Relaxed point defects in SrBa3C6 (P21)

Each is one defect in a periodic cell, named by the atoms that it adds and removes. Nearby atoms may have rearranged, and its site needn't be the most stable one. Unless it was free, the lattice is the bulk crystal's, which may come from another functional.

N in place of one C atom (Ba18C35NSr6, charge +1), loosely relaxed in r2SCAN+rVV10:
60
Lattice="0.0124 7.4144 -6.6519 -9.0006 0 -6.6813 -9.0255 7.4144 6.6225" pbc="T T T"
C -5.696 7.842 -9.565
C -10.035 7.665 -9.529
Sr -7.885 9.228 -8.704
Ba -12.285 9.324 -8.728
C -5.676 7.471 -8.288
C -10.077 7.367 -8.23
Ba -7.883 5.546 -8.093
C -10.125 6.985 -6.956
C -5.653 7.067 -7.022
C -1.089 6.988 -6.912
C -7.903 3.304 -6.414
C -7.877 10.694 -6.43
C -12.369 10.738 -6.343
Ba -14.664 9.32 -5.421
Ba -10.111 1.844 -5.308
Ba -5.657 1.909 -5.344
Ba -10.115 9.252 -5.305
Ba -5.66 9.323 -5.328
C -7.924 11.08 -5.159
C -7.938 3.67 -5.138
C -12.348 3.766 -5.058
C -12.331 11.169 -5.084
C -3.325 3.781 -5.012
Sr -10.099 5.529 -4.675
Ba -5.662 5.542 -4.669
Ba -14.662 12.972 -4.719
Sr -1.086 5.526 -4.647
C -16.96 11.356 -3.894
C -7.955 11.376 -3.858
C -7.966 3.957 -3.833
C -12.313 4.18 -3.793
C -12.299 11.567 -3.816
C -3.287 4.182 -3.742
C -14.712 7.868 -2.996
C -10.038 7.657 -2.878
C -5.743 7.856 -2.748
Sr -16.908 9.247 -2.076
Ba -12.359 9.283 -2.05
Sr -7.995 9.308 -2.067
Ba -3.351 1.849 -2.026
C -14.691 7.479 -1.722
C -10.053 7.374 -1.574
C -5.689 7.446 -1.514
Ba -7.886 5.527 -1.437
Ba -12.349 5.64 -1.353
Ba -12.374 13.035 -1.371
Ba -7.895 12.976 -1.42
Ba -3.352 5.596 -1.319
C -14.663 7.073 -0.459
C -10.062 7.004 -0.296
N -5.637 6.981 -0.328
C -7.924 10.685 0.212
C -3.4 3.33 0.371
C -12.398 10.774 0.352
Ba -10.148 9.262 1.378
C -7.943 11.066 1.487
Sr -10.109 5.541 1.987
Ba -5.668 5.548 2.001
C -10.046 7.664 3.789
C -10.087 7.373 5.09

N in place of one C atom (Ba18C35NSr6, charge -1), relaxed in r2SCAN+rVV10:
60
Lattice="0.0124 7.4144 -6.6519 -9.0006 0 -6.6813 -9.0255 7.4144 6.6225" pbc="T T T"
C -5.695 7.858 -9.557
C -10.027 7.647 -9.51
Sr -7.89 9.229 -8.675
Ba -12.347 9.258 -8.662
C -5.699 7.481 -8.281
C -10.064 7.373 -8.206
Ba -7.89 5.561 -8.106
C -5.682 7.073 -7.017
C -10.104 7.007 -6.93
C -1.108 7.126 -6.943
C -7.9 3.29 -6.432
C -7.932 10.727 -6.424
C -12.372 10.828 -6.336
Ba -14.659 9.343 -5.369
Ba -5.608 1.935 -5.297
Ba -10.132 9.261 -5.273
Ba -5.636 9.335 -5.332
Ba -10.138 1.898 -5.197
C -7.923 3.672 -5.159
C -7.938 11.074 -5.139
C -12.324 11.169 -5.052
C -12.321 3.811 -5.043
C -3.282 3.777 -5.005
Sr -1.1 5.544 -4.687
Sr -10.091 5.551 -4.677
Ba -5.599 5.565 -4.676
Ba -14.641 12.983 -4.728
C -7.948 3.947 -3.852
C -16.989 11.347 -3.869
C -12.266 4.148 -3.755
C -7.95 11.342 -3.833
C -12.278 11.502 -3.767
C -3.248 4.061 -3.706
C -14.683 7.879 -2.972
C -10.024 7.66 -2.886
C -5.725 7.873 -2.922
Sr -16.881 9.217 -2.039
Ba -12.332 9.272 -1.991
Sr -7.913 9.261 -2.026
Ba -3.318 1.77 -1.909
C -14.686 7.505 -1.694
C -10.052 7.387 -1.58
C -5.69 7.489 -1.649
Ba -7.879 5.569 -1.46
Ba -7.91 13.038 -1.473
Ba -12.388 13.123 -1.462
Ba -3.353 5.633 -1.366
Ba -12.375 5.678 -1.397
C -14.699 7.11 -0.426
C -5.648 7.076 -0.388
C -10.091 7.028 -0.302
C -7.929 10.758 0.216
C -12.339 10.885 0.327
C -3.372 3.429 0.369
Ba -10.141 9.265 1.412
C -7.957 11.097 1.501
Sr -10.114 5.493 1.919
Ba -5.665 5.576 1.978
C -10.021 7.547 3.793
N -10.076 7.372 5.073

N in place of one C atom (Ba18C35NSr6, atomic moments summing to 0.3 μB), loosely relaxed in r2SCAN+rVV10:
60
Lattice="0.0124 7.4144 -6.6519 -9.0006 0 -6.6813 -9.0255 7.4144 6.6225" pbc="T T T"
C -5.684 7.878 -9.57
C -10.024 7.646 -9.524
Sr -7.889 9.236 -8.695
Ba -12.349 9.27 -8.684
C -5.678 7.476 -8.301
C -10.06 7.367 -8.22
Ba -7.895 5.542 -8.087
C -5.652 7.044 -7.045
C -1.088 7.101 -6.959
C -10.099 7 -6.944
C -7.905 3.271 -6.446
C -7.927 10.713 -6.427
C -12.373 10.792 -6.332
Ba -14.681 9.347 -5.395
Ba -5.65 9.335 -5.355
Ba -5.625 1.927 -5.34
Ba -10.128 9.247 -5.292
Ba -10.131 1.887 -5.218
C -7.927 3.662 -5.175
C -12.33 3.786 -5.066
C -7.939 11.068 -5.147
C -12.341 11.171 -5.059
C -3.285 3.768 -5.026
Sr -10.095 5.549 -4.678
Sr -1.101 5.535 -4.662
Ba -5.621 5.559 -4.668
Ba -14.658 12.985 -4.711
C -7.957 3.948 -3.871
C -17 11.345 -3.876
C -12.278 4.148 -3.786
C -7.959 11.347 -3.841
C -12.306 11.535 -3.78
C -3.255 4.093 -3.736
C -14.722 7.874 -2.971
C -10.038 7.658 -2.879
C -5.716 7.867 -2.93
Sr -16.892 9.232 -2.061
Ba -3.327 1.826 -1.961
Sr -7.917 9.244 -2.041
Ba -12.347 9.278 -2.029
C -14.709 7.482 -1.699
C -5.689 7.478 -1.658
C -10.068 7.373 -1.577
Ba -7.891 5.55 -1.459
Ba -7.906 12.989 -1.467
Ba -12.371 5.645 -1.389
Ba -12.378 13.079 -1.43
Ba -3.353 5.623 -1.349
C -14.702 7.066 -0.438
C -5.656 7.062 -0.397
C -10.103 7 -0.302
C -7.947 10.735 0.213
C -12.339 10.832 0.316
C -3.376 3.381 0.352
Ba -10.136 9.245 1.366
C -7.971 11.083 1.496
Sr -10.122 5.479 1.906
Ba -5.666 5.561 1.966
C -10.033 7.548 3.795
N -10.074 7.359 5.066
